Relaxed surfaces of Cu5S3 (P63/mmc)

Miller indices refer to the conventional cell with roughly a = 3.8 Å, c = 21.3 Å. A slab's termination, or an adsorbate's site, needn't be the most stable one. Unless it was free, the lattice is the bulk crystal's, which may come from another functional.

A (0001) slab (20 Cu and 12 S atoms), relaxed in r2SCAN with the first 16 atoms held:
32
Lattice="3.7944 0 0 0 6.5721 0 0 0 33.0414" pbc="T T F"
S 0 2.191 11.369
S 1.897 5.477 11.369
Cu 0 2.191 13.726
Cu 1.897 5.477 13.726
S 0 0 14.534
S 1.897 3.286 14.534
Cu 1.897 1.095 15.342
Cu 0 4.381 15.342
S 1.897 1.095 17.699
S 0 4.381 17.699
Cu 0 0 18.113
Cu 1.897 3.286 18.113
Cu 1.897 1.095 19.849
Cu 0 4.381 19.849
Cu 0 0 21.585
Cu 1.897 3.286 21.585
S 0.006 2.19 7.08
S 1.903 5.476 7.08
Cu 0.005 -0.001 7.386
Cu 1.903 3.285 7.388
Cu 0.002 2.193 9.216
Cu 1.899 5.474 9.216
Cu 1.897 3.286 10.95
Cu 0 0 10.954
S 1.86 1.119 21.999
S 0.027 4.396 21.992
Cu 2.596 4.432 23.824
Cu 2.923 0.637 23.864
Cu 3.58 2.736 25.582
S 1.677 3.842 25.709
Cu 1.67 6.032 25.751
S 3.58 0.57 25.919
